Relaxed structures from a DFT study of Cl substituting for Si at the Σ5 (310)[001] symmetric tilt grain boundary in fluorite NiSi2

They can include metastable forms and reference structures, such as a clean host or a free molecule. Learned potentials proposed many of the starting structures, and made any amorphous part.

A slab (ClNi56Si111), relaxed in r2SCAN with the first 26 atoms held:
168
Lattice="5.3861 8.5162 0 -5.3861 8.5162 0 0 0 37.64" pbc="T T F"
Ni -0.23 6.217 18.13
Ni -0.23 14.733 18.13
Si -4.056 10.479 18.212
Si 1.33 10.479 18.212
Si -1.439 10.577 18.234
Si 3.947 10.577 18.234
Si -1.525 4.531 19.101
Si -1.525 13.046 19.101
Si 1.354 4.805 19.171
Ni -2.628 8.946 19.198
Ni 2.758 8.946 19.198
Si 1.354 13.321 19.171
Ni -4.043 7.02 19.839
Si -1.496 6.996 19.829
Ni 1.343 7.019 19.839
Si 3.89 6.996 19.829
Si 0.082 2.97 19.974
Si 0.082 11.487 19.974
Ni -2.606 5.163 21.07
Ni 2.78 5.162 21.07
Si -3.947 8.991 21.174
Si 1.439 8.991 21.174
Si -1.452 9.127 21.224
Si 3.934 9.127 21.224
Ni 0.034 2.175 22.011
Ni 0.034 10.691 22.011
Si -2.647 11.751 5.985
Si 0.617 4.401 6.377
Si 2.57 12.586 6.382
Si -1.096 2.722 7.343
Si -4.088 10.564 7.255
Si 1.299 10.853 7.27
Si -0.93 11.648 7.593
Si 0.874 13.37 7.978
Ni -0.203 0.82 8.244
Ni -0.11 9.496 8.285
Cl 1.239 5.191 8.428
Ni -2.765 11.902 8.866
Ni 2.601 12.022 8.909
Si 3.713 7.801 8.988
Si -4.019 7.873 8.992
Si -1.614 7.886 8.956
Si 1.326 7.97 9.102
Ni -0.056 14.682 9.7
Si 1.187 1.877 9.839
Ni -0.158 6.308 9.837
Si -1.482 10.361 9.843
Si 3.925 10.375 9.805
Si 1.291 10.398 9.858
Si -1.459 4.517 10.547
Si -1.486 12.972 10.518
Si 1.265 12.976 10.546
Ni -2.832 8.774 10.821
Ni 2.607 8.795 10.863
Si -4.205 7.042 11.441
Si 3.957 7.021 11.402
Ni -0.16 2.773 11.493
Si -1.466 7.035 11.471
Si 1.22 7.029 11.496
Ni -0.074 11.281 11.498
Ni -2.865 5.367 12.324
Ni 2.64 5.38 12.319
Si -1.452 9.635 12.382
Si 1.216 9.597 12.417
Si 3.949 9.648 12.415
Si -4.19 9.655 12.392
Si -1.481 3.68 13.105
Si 1.243 3.693 13.069
Si -1.472 12.179 13.108
Ni -0.152 7.908 13.218
Si 1.23 12.171 13.166
Ni -0.133 16.423 13.194
Si -1.513 6.228 14.016
Si 1.241 6.214 13.982
Si 3.896 6.236 14.027
Si 1.211 14.748 14.019
Ni -2.8 10.507 14.061
Ni 2.574 10.505 14.084
Ni -0.134 4.529 14.791
Ni -0.136 13.034 14.819
Si -4.163 8.798 14.87
Si -1.475 8.794 14.899
Si 1.206 8.793 14.892
Si 3.918 8.787 14.886
Si -1.445 2.86 15.707
Si 1.213 2.87 15.676
Ni -2.862 7.12 15.734
Ni 2.524 7.124 15.73
Si -1.457 11.367 15.71
Si 1.21 11.374 15.717
Ni -0.088 1.147 16.543
Si -1.491 5.399 16.479
Si 1.176 5.399 16.512
Si -1.5 13.918 16.485
Si 1.183 13.914 16.526
Ni -0.098 9.663 16.562
Ni -2.838 12.255 17.336
Ni 2.56 12.256 17.343
Si -1.476 7.989 17.394
Si 3.914 7.993 17.39
Si -4.135 7.937 17.599
Si 1.251 7.933 17.599
Si -4.003 6.657 22.082
Si 1.384 6.656 22.082
Si -1.303 6.675 22.176
Si 4.084 6.674 22.175
Si -1.335 3.992 22.71
Si 1.429 3.997 22.709
Si -1.335 12.508 22.71
Si 1.43 12.513 22.709
Ni -2.645 8.308 23.073
Ni 2.741 8.307 23.073
Ni 0.05 5.703 23.703
Si -4.003 10.021 23.745
Si 1.383 10.021 23.745
Ni 0.05 14.219 23.703
Si -1.295 10.025 23.768
Si 4.09 10.025 23.768
Si -4.013 7.4 24.639
Si 1.373 7.4 24.639
Ni -2.651 11.72 24.56
Ni 2.735 11.72 24.56
Si -1.278 7.413 24.667
Si 4.108 7.413 24.667
Ni 0.054 0.623 25.442
Si 1.382 4.85 25.397
Si -1.29 4.852 25.391
Ni 0.055 9.139 25.442
Si -1.29 13.368 25.392
Si 1.382 13.366 25.397
Si -1.313 2.314 26.279
Si 1.408 2.314 26.279
Ni -2.649 6.516 26.288
Ni 2.737 6.516 26.288
Si -1.313 10.83 26.279
Si 1.408 10.831 26.279
Ni 0.044 3.989 27.085
Si -3.962 8.265 27.102
Si -1.328 8.265 27.103
Si 1.424 8.265 27.102
Si 4.057 8.265 27.103
Ni 0.044 12.505 27.085
Ni -2.642 9.941 27.923
Ni 2.744 9.941 27.924
Si -1.293 5.669 27.981
Si 1.383 5.668 27.981
Si -1.293 14.185 27.982
Si 1.383 14.185 27.981
Ni 0.045 7.409 28.637
Ni 0.045 15.925 28.637
Si -1.333 3.155 28.883
Si 1.426 3.152 28.877
Si -1.333 11.671 28.883
Si 1.426 11.668 28.878
Ni -2.649 4.89 29.618
Ni 2.737 4.889 29.618
Si -3.996 9.032 29.714
Si -1.296 9.034 29.72
Si 1.39 9.032 29.714
Si 4.091 9.034 29.72
Ni 0.049 2.181 30.315
Ni 0.049 10.697 30.315
Si -1.156 6.487 30.467
Si 1.247 6.485 30.468
Si -1.156 15.003 30.467
Si 1.247 15.001 30.468
Ni -2.648 7.996 31.139
Ni 2.738 7.996 31.139
